Relaxed structures: Bi2Te2S on ZrNCl

In the stack, the two sheets are strained by up to about 3% to share a cell.

The stack (Bi6Cl8N8S3Te6Zr8), relaxed in r2SCAN+rVV10:
39
Lattice="7.2802 0 0 -3.6401 6.3049 0 0 0 30.8387" pbc="T T F"
Cl 1.82 1.051 7.029
Cl 5.46 1.051 7.029
Cl 0 4.203 7.029
Cl 3.64 4.203 7.029
Zr 0 0 8.818
Zr 3.64 0 8.818
Zr -1.819 3.152 8.818
Zr 1.819 3.153 8.818
N 0 2.102 9.263
N 3.64 2.102 9.264
N -1.82 5.254 9.264
N 1.82 5.254 9.264
N -0.001 0 10.971
N 3.639 0 10.971
N -1.819 3.152 10.971
N 1.819 3.153 10.971
Zr 0 2.102 11.417
Zr 3.64 2.102 11.414
Zr -1.82 5.253 11.416
Zr 1.819 5.254 11.417
Cl 5.456 1.045 13.206
Cl 1.813 1.057 13.201
Cl 0.001 4.205 13.212
Cl 3.649 4.202 13.194
Te 2.743 0.164 16.765
Te -0.9 2.276 16.762
Te 2.728 4.375 16.771
Bi 0.31 0.171 18.561
Bi 3.951 2.27 18.561
Bi 0.309 4.373 18.562
S 5.165 0.173 20.308
S 1.526 2.269 20.315
S -2.116 4.371 20.316
Bi 2.736 0.171 22.065
Bi -0.904 2.271 22.065
Bi 2.737 4.373 22.065
Te 0.31 0.17 23.858
Te 3.95 2.272 23.858
Te 0.31 4.373 23.858
